Relaxed structures: amorphous Ge23Te47S30

A learned potential made each cell by melting and quenching, and DFT then relaxed it at 0 K.

A cell of the glass, with its volume free (23 Ge, 30 S and 47 Te atoms), relaxed in r2SCAN+rVV10:
100
Lattice="14.7997 0 0 0 14.7997 0 0 0 14.7997" pbc="T T T"
S 1.61 1.609 0.327
Ge 13.016 2.943 0.354
Te 11.439 7.266 0.744
S 3.617 7.714 0.651
S 6.937 12.793 1.184
Ge 6.329 0.298 1.405
Te 11.423 11.213 1.396
Ge 2.056 9.112 1.472
Te 14.133 11.594 1.463
S 4.672 3.147 1.644
Te 3.042 11.505 1.555
S 1.528 5.076 1.841
Ge 3.099 1.591 2.011
S 4.132 14.485 2.234
Te 9.054 3.196 2.463
S 13.147 3.351 2.533
Te 6.089 6.364 2.912
Te 10.362 13.779 3.027
Ge 7.981 12.437 3.087
Ge 0.485 3.643 3.191
Te 11.521 7.287 3.489
Te 8.238 9.876 3.487
Te 1.016 8.427 3.744
S 1.819 1.952 3.813
Ge 6.81 0.467 3.904
Te 8.254 5.257 4.08
Te 11.066 9.939 4.106
Te 3.901 5.565 4.429
Te 9.323 1.271 4.528
Te 2.744 12.299 4.837
S 6.764 13.176 4.812
S 0.092 4.738 5.103
S 4.777 9.253 5.063
S 13.199 1.286 5.259
Te 5.414 2.165 5.274
Ge 2.608 9.756 5.296
S 13.631 12.648 5.311
S 11.41 4.442 5.794
Ge 13.37 3.373 6.048
Te 9.784 13.276 6.299
Te 12.868 8.799 6.402
Ge 0.796 12.733 6.425
Ge 12.207 12.697 7.042
S 1.326 0.008 7.08
Te 4.695 5.78 7.054
Ge 5.255 8.346 7.057
Te 7.809 8.718 7.203
Ge 14.054 0.788 7.277
Te 6.581 1.707 7.696
Ge 1.895 9.57 7.668
S 8.455 5.009 7.78
Ge 10.56 4.334 7.857
S 14.076 2.863 8.112
Te 0.382 7.474 8.215
S 0.694 11.394 8.231
Te 11.68 10.441 8.268
S 10.36 2.164 8.361
S 12.907 14.181 8.579
Te 6.869 12.224 8.845
Te 4.731 0.082 8.871
Ge 8.012 6.863 9.002
Te 4.118 9.716 8.987
S 12.047 5.423 9.067
Te 9.417 13.362 9.077
Te 3.15 2.421 9.291
Te 5.842 6.048 10.244
Te 1.968 6.234 10.196
S 9.549 7.724 10.377
Ge 9.856 2.382 10.522
Te 1.413 13.834 10.525
Te 13.111 8.83 10.682
S 7.916 1.35 10.83
Ge 10.833 5.946 10.862
S 9.328 4.385 11.381
S 11.619 1.429 11.478
Te 6.204 12.256 11.521
Te 1.939 1.593 11.596
Te 1.584 8.27 12.081
Te 8.778 11.139 12.224
Te 12.474 12.866 12.294
Te 12.764 6.666 12.432
Te 6.19 7.902 12.367
Te 0.436 12.589 12.723
Te 11.827 10.251 12.797
Te 4.944 0.601 12.924
Ge 7.457 1.419 13.04
Te 3.344 4.629 13.133
Ge 3.859 8.626 13.387
Ge 10.983 1.509 13.616
Te 3.894 11.267 13.696
S 7.102 3.521 13.824
S 14.376 4.019 13.759
S 9.156 0.38 14.164
Ge 4.988 2.897 14.201
S 11.051 3.642 14.34
Te 8.808 7.165 14.624
Te 8.112 9.866 14.638
S 12.77 0.748 14.732
Te 14.76 9.292 14.694
Ge 1.535 3.815 14.779

A cell of the glass, with its volume free (23 Ge, 30 S and 47 Te atoms), relaxed in r2SCAN+rVV10:
100
Lattice="14.7074 0 0 0 14.7074 0 0 0 14.7074" pbc="T T T"
S 0.744 9.698 0.029
S 9.487 9.177 0.449
Ge 8.896 14.701 0.578
Te 7.497 12.447 0.688
Te 13.082 6.672 0.834
Te 0.926 3.015 1.024
S 4.618 9.437 1.115
S 3.703 0.313 1.205
Te 11.353 0.192 1.362
Te 12.072 11.818 1.972
Te 7.554 1.589 2.081
S 2.964 6.358 2.082
S 1.916 11.814 2.48
Ge 2.738 1.827 2.581
Ge 4.547 7.807 2.659
Te 12.122 9.028 2.727
Te 11.831 4.358 2.773
Ge 3.835 10.687 2.806
S 6.563 6.862 2.922
Ge 3.23 13.607 2.856
S 4.405 3.198 3.217
Ge 14.206 3.386 3.164
S 5.071 12.449 3.403
S 13.875 1.216 3.598
Ge 3.158 4.936 3.831
Te 14.408 8.121 3.932
Te 8.122 14.476 4.164
S 2.345 0.341 4.284
S 3.85 9.096 4.366
S 7.463 4.106 4.786
S 9.052 10.003 4.828
Te 10.539 2.873 4.878
S 10.363 6.669 4.914
Ge 6.35 6.047 5.007
Te 0.919 4.486 5.061
Te 14.028 12.541 5.145
Te 11.431 13.537 5.295
Ge 12.561 1.169 5.399
Te 5.881 0.531 5.539
S 4.194 5.912 5.588
Ge 9.128 8.156 6.045
Te 2.326 11.567 6.409
Ge 7.069 2.657 6.531
Ge 10.79 5.082 6.481
Te 8.488 11.748 6.543
S 7.028 7.485 6.583
Te 13.822 8.604 6.599
Te 5.805 11.083 6.791
S 12.841 4.823 7.177
Te 1.626 9.102 7.491
Ge 14.416 13.596 7.503
Te 13.876 1.475 7.647
Te 9.297 1.7 7.631
Te 3.363 2.48 7.627
S 10.279 8.613 7.929
S 1.896 13.295 8.004
S 9.182 5.038 8.054
S 1.16 5.632 8.419
Te 7.516 14.212 8.379
Te 5.745 3.587 8.531
Ge 9.432 6.977 9.175
Te 5.247 12.243 9.223
Te 12.985 12.263 9.234
Ge 2.179 3.899 9.486
Te 13.712 5.842 9.472
S 7.521 7.654 10.038
Te 11.447 14.424 9.994
Te 9.183 12.963 10.312
Te 0.985 10.441 10.65
Te 4.616 0.443 10.727
Te 0.476 2.475 10.791
S 10.957 6.525 10.776
Te 3.959 5.221 10.898
S 11.303 2.943 11.116
S 7.898 4.333 11.085
Te 3.13 8.881 11.461
Ge 10.037 4.61 11.679
Te 2.124 0.344 11.95
S 8.009 10.319 12.012
Te 0.482 6.564 12.151
Ge 8.179 8.058 12.2
Te 4.882 11.009 12.256
S 12.455 9.674 12.833
Te 6.154 13.96 12.889
Te 8.703 1.137 12.967
Ge 0.891 11.287 13.113
S 10.583 12.374 13.109
Ge 7.118 4.87 13.158
Te 3.303 4.41 13.426
Te 5.941 7.183 13.356
S 14.08 12.92 13.441
Te 11.556 1.724 13.48
Te 13.556 4.611 13.527
Ge 10.402 7.687 13.531
Te 3.098 12.554 13.699
Te 5.621 2.834 13.809
Ge 14.013 8.335 13.754
Ge 9.006 10.948 13.915
Ge 12.416 11.573 14.105
Te 9.528 5.027 14.264

A cell of the glass, with its volume free (23 Ge, 30 S and 47 Te atoms), relaxed in r2SCAN+rVV10:
100
Lattice="14.689 0 0 0 14.689 0 0 0 14.689" pbc="T T T"
S 5.418 12.2 0.208
Te 10.567 8.116 0.385
S 9.373 0.7 0.506
Ge 10.138 13.263 0.657
Ge 4.411 7.163 0.793
Te 1.904 7.721 0.832
Te 12.689 12.679 0.887
S 4.786 4.959 1.055
S 3.204 14.476 1.32
S 8.809 12.057 2.064
Ge 4.978 13.346 2.083
Te 11.532 3.566 2.193
S 1.366 11.287 2.194
Te 13.941 0.039 2.257
Ge 9.713 1.783 2.487
Te 5.632 8.714 2.461
Te 13.413 9.171 2.601
S 6.477 0.178 2.714
S 7.828 2.945 3.056
Ge 1.324 9.059 3.098
Te 1.793 2.602 3.35
Te 14.68 4.662 3.46
Ge 8.173 13.639 3.51
S 8.528 6.423 3.637
S 4.636 12.072 3.865
Te 12.19 7.165 3.997
Ge 2.427 11.79 4.034
S 9.95 0.197 4.061
Ge 6.439 6.929 4.133
S 5.095 5.15 4.205
Ge 8.686 4.374 4.573
S 9.795 10.041 4.619
Te 1.604 6.545 4.71
Ge 14.281 13.77 4.7
S 13.246 11.783 4.808
S 2.364 9.783 5.016
Te 11.223 4.045 5.129
S 1.777 13.542 5.242
S 7.365 12.644 5.352
Te 13.01 1.214 5.52
Ge 11.005 8.657 5.869
S 6.206 8.181 6.026
Te 4.686 1.776 6.073
Te 2.032 2.376 6.136
Ge 5.459 4.23 6.231
Ge 9.06 11.472 6.162
Te 14.45 7.713 6.429
S 7.681 4.324 6.588
Ge 12.453 11.86 6.889
S 9.801 7.13 7.021
S 10.487 12.963 6.967
Ge 7.955 8.297 7.422
S 12.111 9.713 7.542
Te 4.446 10.407 7.839
Te 4.138 5.726 7.935
S 8.311 10.419 7.987
Te 11.606 4.108 8.21
Te 12.286 1.346 8.28
Te 13.904 13.204 8.482
Te 1.396 8.281 8.577
Te 0.201 4.342 8.665
S 6.357 13.775 8.933
Te 9.084 1.67 9.127
Te 2.769 12.055 9.296
Te 2.888 3.825 9.455
Te 7.068 7.482 9.76
Te 6.689 2.974 9.945
Ge 5.371 9.587 10.129
Ge 8.191 14.174 10.198
Te 14.58 6.619 10.254
Ge 4.912 12.959 10.414
Te 13.82 10.927 10.59
Te 10.053 12.394 10.795
Te 9.708 6.812 11.01
Te 14.422 2.068 11.424
Te 3.473 8.374 11.455
S 6.022 11.299 11.483
Te 11.984 0.865 11.681
Te 0.379 13.104 11.832
Te 3.915 0.244 11.949
Te 11.971 5.009 11.994
Ge 6.26 1.598 12.085
S 5.591 5.443 12.242
S 7.675 14.604 12.335
Te 14.386 9.045 12.715
Te 1.332 5.021 12.855
Te 10.616 2.897 13.103
Ge 5.192 7.469 13.156
S 7.105 8.663 13.247
Te 11.732 9.903 13.286
Te 9.093 11.831 13.328
Ge 8.776 7.152 13.442
Te 1.653 11.331 13.551
Te 0.469 1.067 13.946
Ge 6.3 4.554 14.136
Ge 3.512 13.186 14.146
S 6.319 2.342 14.21
Te 13.684 5.738 14.182
Te 2.428 2.97 14.462
S 8.332 5.317 14.675

A cell of the glass, with its volume free (23 Ge, 30 S and 47 Te atoms), relaxed in r2SCAN+rVV10:
100
Lattice="14.7681 0 0 0 14.7681 0 0 0 14.7681" pbc="T T T"
Te 3.236 5.582 0.154
Ge 12.886 10.535 0.567
Te 0.608 0.229 0.732
S 12.129 12.674 0.708
Te 5.513 2.002 1.158
Te 8.528 10.685 1.182
Te 1.12 8.036 1.439
Te 14.754 3.211 2.032
Te 5.637 8.507 2.076
Ge 13.583 13.641 2.077
Te 8.634 3.134 2.234
Te 6.971 6.008 2.229
Te 7.912 13.22 2.226
Te 11.986 8.901 2.44
Te 11.243 4.158 2.631
Te 4.013 13.411 2.665
Ge 2.117 0.422 2.897
Ge 3.243 8.295 3.095
S 14.732 12.061 3.143
Te 3.289 2.768 3.225
S 12.314 0.254 3.276
Te 14.186 5.631 3.379
Ge 13.913 1.647 4.068
Te 8.72 7.152 4.087
Te 10.924 10.881 4.087
S 3.16 10.255 4.2
Te 5.41 1.193 4.389
S 3.048 6.557 4.572
S 0.873 0.378 4.759
Ge 13.334 11.44 4.773
Te 7.212 12.686 4.81
Te 10.26 5.091 5.017
S 14.348 9.536 5.393
Te 9.879 1.137 5.55
Te 6.325 3.567 5.651
Te 0.337 4.734 5.792
Ge 1.674 10.159 5.843
Te 13.032 2.949 6.171
S 5.707 8.74 6.16
Te 9.537 13.262 6.225
Ge 3.821 7.577 6.4
S 13.067 12.948 6.393
S 1.903 12.28 6.491
Ge 8.008 2.2 7.085
S 8.451 10.244 7.307
Te 11.68 8.079 7.366
S 2.23 8.728 7.446
S 5.384 12.106 7.713
Ge 0.041 12.494 7.692
S 6.893 0.418 7.862
S 3.397 0.137 8.018
S 4.502 6.231 8.069
Ge 6.126 7.768 8.141
S 8.103 6.74 8.214
S 1.721 3.064 8.494
Ge 9.411 8.553 8.457
Te 12.025 5.679 8.812
Ge 6.943 10.951 8.836
S 14.669 10.631 8.911
S -0.001 14.352 8.874
Te 8.805 3.629 9.154
S 11.423 11.915 9.327
Ge 4.278 13.285 9.269
Te 14.675 6.477 9.374
Ge 3.064 1.658 9.609
S 5.943 9.229 9.847
Ge 6.433 1.042 9.96
S 4.968 2.756 10.093
Ge 0.528 4.085 10.112
S 2.702 12.071 10.271
S 7.978 12.326 10.262
Ge 13.186 11.139 10.495
S 9.38 8.967 10.644
Te 13.019 2.896 10.681
Ge 9.825 11.142 10.661
Ge 1.19 13.688 10.657
Te 8.819 1.476 10.866
S 5.435 14.09 10.995
S 2.086 0.804 11.466
Te 5.472 6.222 11.53
Te 12.957 8.796 11.541
Te 2.224 8.064 11.686
S 1.897 4.05 11.851
Te 9.819 5.981 12.273
Te 14.159 12.831 12.308
S 10.386 11.61 12.758
Ge 1.454 5.967 12.944
Te 7.381 4.867 13.012
Te 13.364 3.22 13.414
Ge 4.401 7.782 13.352
Ge 11.477 9.718 13.45
Te 7.099 10.932 13.608
Te 4.501 3.365 13.659
Te 13.692 5.924 13.704
Te 7.306 0.586 14.179
Te 4.415 10.85 14.188
Te 9.367 2.44 14.407
Te 10.203 7.652 14.469
Te 0.674 10.257 14.6
Te 4.197 13.631 14.681

A cell of the glass, with its volume free (23 Ge, 30 S and 47 Te atoms), relaxed in r2SCAN+rVV10:
100
Lattice="14.7487 0 0 0 14.7487 0 0 0 14.7487" pbc="T T T"
S 3.614 10.877 0.066
Te 13.022 14.724 0.538
Ge 4.691 12.802 0.574
Te 11.533 6.836 0.919
S 1.953 6.413 1.1
Te 8.767 7.448 1.108
Ge 10.492 0.162 1.195
Ge 0.559 4.643 1.159
Te 7.046 3.861 1.387
S 1.786 2.8 1.504
Te 5.303 7.69 1.501
S 3.437 14.416 1.51
Te 10.277 2.739 1.674
Te 0.497 8.309 1.727
Ge 2.25 10.575 1.832
Te 0.298 12.217 1.88
Te 10.559 11.347 2.049
Te 4.69 5.077 2.159
S 6.187 12.663 2.231
S 13.964 4.503 2.93
Ge 4.919 14.251 3.196
Ge 0.513 2.692 3.408
Te 9.88 13.713 3.402
S 3.539 10.573 3.641
Ge 9.18 7.854 3.661
Te 13.788 0.619 3.919
Te 6.124 1.691 3.933
Te 11.68 7.325 3.89
Te 14.234 10.457 4.228
Te 9.759 2.186 4.32
S 8.009 6.14 4.542
Te 8.197 10.207 4.484
S 2.25 7.675 4.99
Ge 1.951 9.898 5.085
Te 2.341 3.072 5.176
S 4.039 13.719 5.201
Te 12.333 2.389 5.471
Ge 5.482 0.466 6.114
S 5.412 8.087 6.12
Te 11.857 13.379 6.415
Te 13.25 8.6 6.451
Ge 8.594 6.018 6.691
Ge 7.261 9.21 6.679
Te 14.445 12.493 6.902
Te 14.401 5.622 6.995
Ge 1.903 6.872 7.056
Te 10.842 4.841 7.237
Te 10.396 11.196 7.192
S 7.139 14.209 7.232
Te 2.737 11.02 7.311
Te 0.768 3.078 7.424
S 3.522 5.405 7.618
S 6.891 4.932 7.673
S 8.837 7.994 7.705
S 4.752 1.772 7.782
Ge 5.4 6.603 7.753
S 6.733 10.748 8.237
S 1.759 0.138 8.69
Te 9.373 2.596 8.807
Te 2.096 8.83 8.901
Ge 6.098 0.409 9.004
Te 13.998 9.193 9.08
Te 12.39 0.467 9.21
Ge 14.637 13.733 9.199
Te 11.503 11.101 9.729
S 5.338 7.538 9.817
Te 11.36 6.079 9.942
Ge 6.477 9.461 10.041
S 4.789 13.619 9.969
Ge 3.006 0.139 10.553
Te 7.782 1.202 10.747
S 14.601 2.774 10.932
Ge 9.84 4.186 10.854
Te 0.672 11.937 10.971
S 3.707 2.222 11.091
Te 2.273 5.671 11.142
S 8.337 8.823 11.127
S 8.149 12.532 11.206
Ge 9.483 10.737 11.338
S 5.091 10.556 11.435
Ge 12.808 1.513 11.55
Te 7.754 5.292 11.998
Te 13.776 7.98 12.35
Ge 0.962 3.836 12.559
Ge 6.522 11.843 12.574
Te 1.659 14.022 12.562
Te 10.816 2.684 12.74
Te 11.107 7.226 12.71
Te 2.744 7.872 12.679
Te 12.621 13.953 12.72
S 10.693 10.84 13.225
Te 2.963 2.3 13.398
S 5.42 13.623 13.373
Te 6.892 3.134 13.495
Te 5.363 7.454 13.518
S 14.13 4.426 14.034
Te 14.237 9.89 14.251
S 9.101 14.14 14.33
S 7.355 10.789 14.364
Ge 9.304 11.921 14.624

A cell of the glass, with its volume free (23 Ge, 30 S and 47 Te atoms), relaxed in r2SCAN+rVV10:
100
Lattice="14.7297 0 0 0 14.7297 0 0 0 14.7297" pbc="T T T"
Te 5.219 12.815 0.031
Te 6.394 4.966 0.195
Te 2.269 14.699 0.284
Te 14.303 12.604 0.394
Te 7.331 9.404 0.902
Te 8.221 1.354 1.224
Te 3.854 2.06 1.319
Te 8.608 6.291 1.348
Te 14.486 9.91 1.26
Te 12.652 5.093 1.618
S 12.05 0.609 1.902
Te 3.517 5.449 1.931
S 10.104 12.062 1.894
Te 3.498 8.238 2.116
Ge 9.16 10.126 2.623
Ge 10.158 1.289 2.947
Te 3.235 11.785 2.872
Te 14.235 6.928 2.953
S 6.969 13.912 2.987
Te 10.784 8.093 3.137
Ge 8.935 4.791 3.525
S 6.893 3.82 3.633
Ge 1.512 5.376 3.602
Ge 8.96 12.927 3.594
Te 0.861 10.45 3.738
Te 0.963 2.847 4.034
S 10.528 3.229 4.025
Te 0.095 14.298 4.225
S 3.994 0.651 4.399
Ge 3.755 7.868 4.639
S 8.447 11.019 4.616
Ge 2.599 13.576 4.635
S 10.111 14.506 4.653
Te 12.477 10.715 4.841
Ge 5.97 14.477 4.937
S 5.862 7.155 4.962
Te 9.497 6.732 5.262
S 2.214 6.456 5.47
Ge 6.58 3.262 5.743
S 12.835 4.993 5.769
S 3.615 9.764 5.832
S 5.641 12.539 5.995
Ge 13.834 12.603 6.032
Ge 14.349 3.384 6.18
S 4.475 3.902 6.199
S 7.09 1.149 6.279
Ge 5.472 5.851 6.713
Te 10.752 10.022 6.892
S 0.799 11.498 7.027
S 13.002 1.837 7.065
Ge 2.361 13.076 7.067
Te 7.796 4.826 7.443
Te 14.582 8.203 7.577
S 1.614 0.401 7.727
Ge 13.686 5.79 7.663
Ge 4.603 9.111 7.722
S 0.742 4.422 7.82
Te 7.135 9.731 7.94
S 12.807 13.36 7.868
Ge 6.729 12.348 7.972
Te 8.983 13.662 8.015
S 4.215 6.943 8.203
Ge 14.163 0.364 8.273
Te 12.539 9.4 8.934
S 12.014 5.474 9.128
Ge 3.448 12.163 9.126
S 3.354 9.923 9.397
S 5.451 12.916 9.722
Te 6.91 1.521 9.78
Te 4.463 2.79 10.079
Te 9.928 12.533 10.303
S 14.235 0.359 10.507
Te 10.629 2.185 10.605
S 2.07 12.975 10.686
Te 5.417 5.439 10.86
Ge 13.222 5.563 10.994
S 14.493 3.751 11.14
Te 0.263 7.478 11.135
Te 0.713 10.952 11.173
Te 6.275 8.652 11.304
Ge 13.094 2.028 11.442
Ge 9.629 0.004 11.76
Te 8.671 7.493 12
Te 10.504 9.61 12.13
Te 7.065 0.359 12.321
Te 3.384 1.107 12.374
Te 7.395 4.359 12.395
Te 13.448 12.183 12.547
S 11.66 5.665 12.598
Te 3.452 11.057 13.432
Te 4.554 8.573 13.548
S 13.533 1.611 13.619
S 10.68 13.958 13.593
Te 3.256 3.511 13.766
Te 0.641 6.746 13.78
Te 7.534 11.571 13.944
Ge 12.822 6.653 14.268
Ge 11.563 1.094 14.499
Te 9.919 3.076 14.571
Te 11.692 9.072 14.563
